Relaxed crystal structures

CuAl5Se8 (F-43m), relaxed in r2SCAN+rVV10:
{"group": "F-43m", "cell": {"a": 10.507}, "sites": [["Cu", "4a", 0, 0, 0], ["Al", "4c", 0.25, 0.25, 0.25], ["Al", "16e", 0.6319, 0.6319, 0.6319], ["Se", "16e", 0.3834, 0.3834, 0.3834], ["Se", "16e", 0.869, 0.869, 0.869]]}

AuAl5S8 (F-43m), relaxed in r2SCAN+rVV10:
{"group": "F-43m", "cell": {"a": 10.072}, "sites": [["Au", "4a", 0, 0, 0], ["Al", "4c", 0.25, 0.25, 0.25], ["Al", "16e", 0.631, 0.631, 0.631], ["S", "16e", 0.3831, 0.3831, 0.3831], ["S", "16e", 0.8635, 0.8635, 0.8635]]}

AgAl5Se8 (F-43m), relaxed in r2SCAN+rVV10:
{"group": "F-43m", "cell": {"a": 10.663}, "sites": [["Ag", "4a", 0, 0, 0], ["Al", "4c", 0.25, 0.25, 0.25], ["Al", "16e", 0.6319, 0.6319, 0.6319], ["Se", "16e", 0.3835, 0.3835, 0.3835], ["Se", "16e", 0.8643, 0.8643, 0.8643]]}

AgAl5S8 (C2), relaxed in r2SCAN+rVV10:
{"group": "C2", "cell": {"a": 7.527, "b": 10.357, "c": 7.579, "beta": 90.56}, "sites": [["Ag", "2a", 0, 0, 0], ["Al", "2a", 0, 0.5221, 0], ["Al", "2b", 0, 0.5096, 0.5], ["Al", "2b", 0, -0.009, 0.5], ["Al", "4c", 0.2619, 0.2573, 0.7528], ["S", "4c", 0.2615, 0.147, 0.0028], ["S", "4c", 0.9859, 0.8638, 0.2684], ["S", "4c", 0.7571, 0.1284, 0.4964], ["S", "4c", 0.5088, 0.8854, 0.7512]]}

AgAl5S8 (P4332), relaxed in r2SCAN+rVV10:
{"group": "P4_332", "cell": {"a": 10.084}, "sites": [["Ag", "4b", 0.625, 0.625, 0.625], ["Al", "12d", 0.125, 0.3706, 0.8794], ["Al", "8c", 0.9953, 0.9953, 0.9953], ["S", "8c", 0.3879, 0.3879, 0.3879], ["S", "24e", 0.114, 0.1367, 0.3849]]}
